Relaxed structures: Fd-3m LaMg2(111) on P63/mmc Ru(0001)

3 cells of LaMg2(111) on 16 of Ru(0001), with [11-2] along [11-20]; the film is strained by +0.7% and +0.7% in the plane and −0.4% along its normal. The learned potential PET-MAD placed the film on the substrate, for up to three pairs of terminations. DFT then relaxed up to 6 Å on each side of the interface, with the rest of the substrate held and the rest of the film rigid, and the same atoms of each slab alone.

The strained slab of Fd-3m LaMg2(111) alone (18 La and 36 Mg atoms), relaxed in r2SCAN+rVV10:
54
Lattice="10.7966 0 0 -5.3983 9.3502 0 0 0 25.92" pbc="T T F"
La 5.405 3.102 6.472
La 0.007 6.219 6.472
La 5.405 9.335 6.472
Mg 1.797 3.086 6.848
Mg 7.196 6.202 6.848
Mg 1.797 9.319 6.848
La -1.787 3.112 7.602
La 3.611 6.228 7.602
La -1.787 9.345 7.602
Mg 6.313 1.547 9.428
Mg 0.91 1.55 9.43
Mg 3.605 3.11 9.429
Mg 0.914 4.664 9.428
Mg 6.309 4.667 9.43
Mg -1.793 6.227 9.429
Mg -4.484 7.781 9.428
Mg 0.91 7.784 9.43
Mg 3.605 9.344 9.429
La 3.619 0.007 11.334
La -1.779 3.124 11.334
La 3.619 6.241 11.334
Mg 5.407 3.1 11.955
Mg 0.008 6.216 11.955
Mg 5.407 9.333 11.955
La 1.808 3.098 12.586
La 7.207 6.215 12.586
La 1.808 9.332 12.586
Mg 4.507 1.54 14.473
Mg 9.906 1.541 14.476
Mg 7.205 3.098 14.475
Mg -0.891 4.657 14.473
Mg 4.508 4.657 14.476
Mg 1.807 6.215 14.475
Mg -0.891 7.774 14.476
Mg 4.507 7.774 14.473
Mg -3.591 9.332 14.475
La 1.802 3.102 16.387
La 7.201 6.218 16.387
La 1.802 9.335 16.387
Mg 9.004 3.099 16.94
Mg 3.605 6.216 16.94
Mg -1.793 9.333 16.94
La 5.4 3.095 17.601
La 0.002 6.211 17.601
La 5.4 9.328 17.601
Mg 2.7 1.53 19.374
Mg 8.109 1.544 19.373
Mg -0.003 3.1 19.375
Mg 8.099 4.647 19.374
Mg 2.711 4.66 19.373
Mg 5.396 6.216 19.375
Mg -2.687 7.777 19.373
Mg 2.7 7.764 19.374
Mg -0.003 9.333 19.375

The interface (18 La, 36 Mg and 96 Ru atoms), relaxed in r2SCAN+rVV10:
150
Lattice="10.7966 0 0 -5.3983 9.3502 0 0 0 38.4" pbc="T T F"
Ru 0.001 1.557 6.508
Ru 2.7 1.557 6.508
Ru 5.399 1.557 6.508
Ru 8.098 1.557 6.508
Ru -1.349 3.895 6.508
Ru 1.35 3.895 6.508
Ru 4.05 3.895 6.508
Ru 6.749 3.895 6.508
Ru -2.698 6.232 6.508
Ru 0.001 6.232 6.508
Ru 2.7 6.232 6.508
Ru 5.399 6.232 6.508
Ru -4.048 8.57 6.508
Ru -1.349 8.57 6.508
Ru 1.35 8.57 6.508
Ru 4.05 8.57 6.508
Ru 1.35 0.779 8.56
Ru 4.049 0.779 8.56
Ru 6.748 0.779 8.56
Ru 9.447 0.779 8.56
Ru 0 3.117 8.56
Ru 2.699 3.117 8.56
Ru 5.398 3.117 8.56
Ru 8.098 3.117 8.56
Ru -1.349 5.455 8.56
Ru 1.35 5.455 8.56
Ru 4.049 5.455 8.56
Ru 6.748 5.455 8.56
Ru -2.699 7.792 8.56
Ru 0 7.792 8.56
Ru 2.699 7.792 8.56
Ru 5.399 7.792 8.56
Ru -0.001 1.557 10.712
Ru 2.698 1.557 10.712
Ru 5.398 1.557 10.712
Ru 8.097 1.557 10.712
Ru -1.35 3.895 10.712
Ru 1.349 3.895 10.712
Ru 4.048 3.895 10.712
Ru 6.747 3.895 10.712
Ru -2.7 6.232 10.712
Ru -0.001 6.232 10.712
Ru 2.698 6.232 10.712
Ru 5.398 6.232 10.712
Ru -4.049 8.57 10.712
Ru -1.35 8.57 10.712
Ru 1.349 8.57 10.712
Ru 4.048 8.57 10.712
Ru 1.344 0.788 12.848
Ru 9.439 0.781 12.85
Ru 5.383 3.122 12.848
Ru 8.086 3.119 12.848
Ru 6.738 5.449 12.845
Ru -1.352 5.461 12.842
Ru 1.342 5.45 12.847
Ru -2.717 7.802 12.845
Ru -0.011 7.793 12.847
Ru 5.388 7.795 12.847
Ru 4.036 0.783 12.858
Ru 6.738 0.786 12.852
Ru -0.008 3.122 12.853
Ru 2.686 3.12 12.867
Ru 4.038 5.457 12.854
Ru 2.686 7.794 12.852
Ru -2.701 6.233 14.948
Ru 2.693 1.549 14.996
Ru 0.009 1.55 14.969
Ru 5.396 1.577 14.972
Ru 8.11 1.562 14.957
Ru -1.37 3.912 14.961
Ru 1.337 3.9 15
Ru 4.05 3.898 14.989
Ru 6.729 3.874 14.956
Ru 0.021 6.227 14.953
Ru 2.68 6.225 14.972
Ru 5.413 6.238 14.957
Ru 4.037 8.549 14.954
Ru -4.067 8.593 14.958
Ru -1.357 8.55 14.961
Ru 1.328 8.587 14.955
Ru 4.093 0.703 17.006
Ru 9.497 0.691 17.008
Ru 6.782 0.879 17.018
Ru -0.098 3.086 17.007
Ru 6.787 5.375 16.996
Ru -1.319 5.546 16.997
Ru 4.085 5.536 16.999
Ru -2.799 7.777 17.002
Ru 2.597 7.77 17.002
Ru 1.355 0.824 17.115
Ru 2.699 3.127 17.059
Ru 5.343 3.104 17.119
Ru 8.07 3.126 17.064
Ru 1.362 5.419 17.115
Ru 0.014 7.775 17.052
Ru 5.406 7.828 17.06
Mg 3.548 1.647 19.296
Mg 8.933 1.678 19.291
Mg 0.974 3.215 19.31
Mg -1.81 4.576 19.31
Mg 3.515 4.663 19.316
Mg 6.223 6.343 19.291
Mg -1.643 7.769 19.293
Mg 3.698 7.771 19.309
Mg 0.862 9.196 19.303
La 0.909 0.05 20.325
La 6.262 3.118 20.335
La 0.909 6.227 20.726
Mg 8.108 0.021 21.67
Mg 2.709 3.128 21.728
Mg -2.706 6.246 21.664
La 4.496 0.01 22.422
La -0.921 3.119 22.426
La 4.527 6.257 22.43
Mg 9.9 0.016 24.133
Mg 1.804 1.574 24.131
Mg 7.202 1.575 24.134
Mg 4.502 3.132 24.133
Mg 1.804 4.691 24.134
Mg 7.202 4.691 24.131
Mg -0.897 6.249 24.133
Mg -3.594 7.808 24.134
Mg 1.804 7.808 24.131
La 4.502 0.016 26.02
La -0.896 3.132 26.02
La 4.502 6.249 26.02
Mg 0.903 0.017 26.653
Mg 6.302 3.134 26.653
Mg 0.903 6.251 26.653
La 8.102 0.016 27.283
La 2.704 3.132 27.283
La -2.695 6.249 27.283
Mg 2.705 0.015 29.157
Mg 0.002 1.576 29.161
Mg 5.404 1.572 29.157
Mg 8.103 3.131 29.157
Mg 0.006 4.688 29.157
Mg 5.4 4.692 29.161
Mg 2.705 6.248 29.157
Mg 0.002 7.809 29.161
Mg 5.404 7.805 29.157
La 8.105 0.019 30.983
La 2.707 3.136 30.983
La -2.691 6.252 30.983
Mg 4.499 0.015 31.767
Mg -0.9 3.131 31.767
Mg 4.499 6.248 31.767
La 0.901 0.008 32.082
La 6.299 3.125 32.082
La 0.901 6.241 32.082

The strained slab of Fd-3m LaMg2(111) alone (18 La and 36 Mg atoms), relaxed in r2SCAN+rVV10:
54
Lattice="10.7966 0 0 -5.3983 9.3502 0 0 0 25.92" pbc="T T F"
Mg 8.978 1.524 6.431
Mg 3.581 1.558 6.448
Mg 0.912 3.1 6.447
Mg 3.58 4.641 6.431
Mg -1.817 4.675 6.448
Mg 6.31 6.216 6.447
Mg -1.818 7.757 6.431
Mg 3.581 7.792 6.448
Mg 0.912 9.333 6.447
La 6.296 3.112 8.341
La 0.898 6.229 8.341
La -4.5 9.345 8.341
Mg 2.693 3.101 8.93
Mg -2.705 6.217 8.93
Mg 2.693 9.334 8.93
La -0.915 3.082 9.427
La 4.484 6.199 9.427
La -0.915 9.316 9.427
Mg 1.797 1.545 11.432
Mg 7.196 1.545 11.435
Mg 4.495 3.103 11.434
Mg 1.798 4.662 11.435
Mg 7.196 4.662 11.432
Mg -0.903 6.22 11.434
Mg -3.601 7.779 11.435
Mg 1.797 7.779 11.432
Mg 4.495 9.336 11.434
La -0.902 3.103 13.321
La 4.496 6.22 13.321
La -0.902 9.336 13.321
Mg 6.295 3.104 13.953
Mg 0.897 6.221 13.953
Mg -4.501 9.338 13.953
La 2.697 3.103 14.584
La -2.701 6.22 14.584
La 2.697 9.336 14.584
Mg -0.004 1.546 16.462
Mg 5.398 1.542 16.457
Mg 8.097 3.102 16.457
Mg -0.001 4.659 16.457
Mg 5.394 4.663 16.462
Mg 2.698 6.219 16.457
Mg -0.004 7.78 16.462
Mg 5.398 7.776 16.457
Mg -2.7 9.335 16.457
La 2.701 3.106 18.284
La -2.698 6.223 18.284
La 2.7 9.34 18.284
Mg -0.906 3.102 19.068
Mg 4.492 6.219 19.068
Mg -0.906 9.335 19.068
La 6.293 3.095 19.383
La 0.895 6.212 19.383
La -4.504 9.329 19.383
